Relaxed structures: Fm-3m Xe(111) on R-3m B(10-11)

4 cells of Xe(111) on 3 of B(10-11), with [1-10] along [2-31-1]; the film is strained by +1.7% and −2.0% in the plane and +0.3% along its normal. The learned potential PET-MAD placed the film on the substrate, for up to three pairs of terminations. DFT then relaxed up to 6 Å on each side of the interface, with the rest of the substrate held and the rest of the film rigid, and the same atoms of each slab alone.

The interface (B144Xe24), relaxed in r2SCAN+rVV10:
168
Lattice="-7.344 -4.4025 0 7.344 -4.4025 0 0 0 50.4" pbc="T T F"
B -4.895 -3.325 7.213
B 0.001 -3.325 7.213
B 4.897 -3.325 7.213
B -2.446 -6.132 7.261
B 2.45 -6.132 7.261
B 0.002 -1.73 7.261
B 0.896 -6.925 7.649
B -1.552 -2.523 7.649
B 3.344 -2.523 7.649
B -0.899 -6.924 7.65
B -3.347 -2.522 7.65
B 1.549 -2.522 7.65
B -5.786 -3.996 8.508
B -4.008 -3.996 8.509
B -0.89 -3.996 8.508
B 0.888 -3.996 8.509
B 4.006 -3.996 8.508
B 5.784 -3.996 8.509
B -3.322 -5.492 8.574
B -1.572 -5.492 8.575
B 1.574 -5.492 8.574
B 3.324 -5.492 8.575
B -0.874 -1.09 8.574
B 0.876 -1.09 8.575
B -1.005 -6.967 9.441
B 1.007 -6.967 9.44
B -3.453 -2.564 9.441
B -1.441 -2.565 9.44
B 1.443 -2.564 9.441
B 3.455 -2.565 9.44
B -4.896 -3.492 9.925
B 0 -3.492 9.925
B 4.896 -3.492 9.925
B -2.448 -6.112 10.011
B 2.448 -6.112 10.011
B 0 -1.71 10.011
B 0.001 -6.441 11.047
B -2.447 -2.038 11.047
B 2.449 -2.038 11.047
B -4.896 -4.636 11.14
B 0 -4.636 11.14
B 4.896 -4.636 11.14
B -3.453 -5.583 11.623
B -1.443 -5.583 11.623
B 1.443 -5.583 11.623
B 3.453 -5.583 11.623
B -1.005 -1.181 11.623
B 1.005 -1.181 11.623
B -0.871 -7.053 12.47
B 0.871 -7.053 12.47
B -3.319 -2.65 12.47
B -1.577 -2.65 12.47
B 1.577 -2.65 12.47
B 3.319 -2.65 12.47
B -5.767 -4.156 12.55
B -4.025 -4.156 12.55
B -0.871 -4.156 12.55
B 0.871 -4.156 12.55
B 4.025 -4.156 12.55
B 5.767 -4.156 12.55
B -3.453 -5.625 13.397
B -1.443 -5.625 13.397
B 1.443 -5.625 13.397
B 3.453 -5.625 13.397
B -1.005 -1.223 13.397
B 1.005 -1.223 13.397
B 0 -6.568 13.899
B -2.448 -2.166 13.899
B 2.448 -2.166 13.899
B -4.896 -4.781 13.991
B 0 -4.781 13.991
B 4.896 -4.781 13.991
B -2.448 -5.066 15.045
B 2.448 -5.066 15.045
B 0 -0.664 15.045
B 0 -7.682 15.137
B -2.448 -3.279 15.137
B 2.448 -3.279 15.137
B -5.901 -4.222 15.639
B -3.891 -4.222 15.639
B -1.005 -4.222 15.639
B 1.005 -4.222 15.639
B 3.891 -4.222 15.639
B 5.901 -4.222 15.639
B -3.319 -5.691 16.486
B -1.577 -5.691 16.486
B 1.577 -5.691 16.486
B 3.319 -5.691 16.486
B -0.871 -1.289 16.486
B 0.871 -1.289 16.486
B -0.871 -7.197 16.566
B 0.871 -7.197 16.566
B -3.319 -2.795 16.566
B -1.577 -2.795 16.566
B 1.577 -2.795 16.566
B 3.319 -2.795 16.566
B -5.901 -4.264 17.413
B -3.891 -4.264 17.413
B -1.005 -4.264 17.413
B 1.005 -4.264 17.413
B 3.891 -4.264 17.413
B 5.901 -4.264 17.413
B -2.447 -5.206 17.913
B 2.447 -5.206 17.913
B 0 -0.802 17.909
B 0 -7.82 18.002
B -2.45 -3.42 18.006
B 2.45 -3.42 18.005
B -2.444 -6.323 19.149
B 2.442 -6.322 19.15
B -4.9 -3.704 19.057
B -0.001 -3.704 19.056
B 4.899 -3.705 19.058
B -0.001 -1.917 19.145
B -0.999 -7.268 19.623
B 0.999 -7.267 19.622
B -3.459 -2.864 19.628
B -1.449 -2.865 19.637
B 1.448 -2.865 19.635
B 3.457 -2.865 19.628
B -5.769 -4.319 20.52
B -4.024 -4.322 20.517
B -0.876 -4.319 20.508
B 0.874 -4.319 20.507
B 4.022 -4.322 20.518
B 5.767 -4.319 20.522
B -3.336 -5.832 20.571
B -1.567 -5.835 20.578
B 1.565 -5.835 20.578
B 3.334 -5.832 20.571
B -0.888 -1.432 20.56
B 0.887 -1.432 20.56
B -0.905 -7.299 21.417
B 0.903 -7.3 21.416
B -3.368 -2.896 21.411
B -1.553 -2.896 21.428
B 1.552 -2.896 21.426
B 3.366 -2.896 21.412
B -4.897 -3.676 21.845
B 0 -3.704 21.822
B 4.895 -3.677 21.846
B -2.451 -6.5 21.893
B 2.449 -6.5 21.893
B 0 -2.063 21.873
Xe -0.013 -5.054 24.109
Xe -0.003 -0.883 24.08
Xe -3.522 -2.995 25.434
Xe 3.567 -2.998 25.443
Xe 0.172 -7.4 28.093
Xe 0.158 -2.992 28.242
Xe -3.482 -5.192 28.956
Xe 3.86 -5.191 28.954
Xe -2.324 -7.387 32.318
Xe -5.996 -5.186 32.318
Xe 1.348 -5.186 32.318
Xe -2.324 -2.984 32.318
Xe -1.1 -5.186 35.863
Xe -4.772 -2.984 35.863
Xe 2.572 -2.984 35.863
Xe -1.1 -0.783 35.863
Xe 0.051 -7.372 39.482
Xe -3.621 -5.171 39.482
Xe 3.723 -5.171 39.482
Xe 0.051 -2.97 39.482
Xe 1.266 -5.215 43.09
Xe -2.406 -3.014 43.09
Xe 4.938 -3.014 43.09
Xe 1.266 -0.812 43.09

The strained slab of Fm-3m Xe(111) alone (Xe24), relaxed in r2SCAN+rVV10:
24
Lattice="-7.344 -4.4025 0 7.344 -4.4025 0 0 0 32" pbc="T T F"
Xe -0.944 -5.211 7.018
Xe -4.614 -3.008 7.01
Xe 2.734 -3.013 7.023
Xe -0.939 -0.811 7.008
Xe 0.26 -7.404 10.614
Xe -3.412 -5.2 10.615
Xe 3.936 -5.205 10.612
Xe 0.264 -3.003 10.617
Xe -2.276 -7.396 14.22
Xe -5.948 -5.194 14.22
Xe 1.397 -5.194 14.22
Xe -2.275 -2.993 14.22
Xe -1.052 -5.194 17.765
Xe -4.724 -2.993 17.765
Xe 2.62 -2.993 17.765
Xe -1.052 -0.792 17.765
Xe 0.1 -7.381 21.384
Xe -3.572 -5.18 21.384
Xe 3.772 -5.18 21.384
Xe 0.1 -2.979 21.384
Xe 1.315 -5.224 24.992
Xe -2.357 -3.023 24.992
Xe 4.987 -3.023 24.992
Xe 1.315 -0.821 24.992
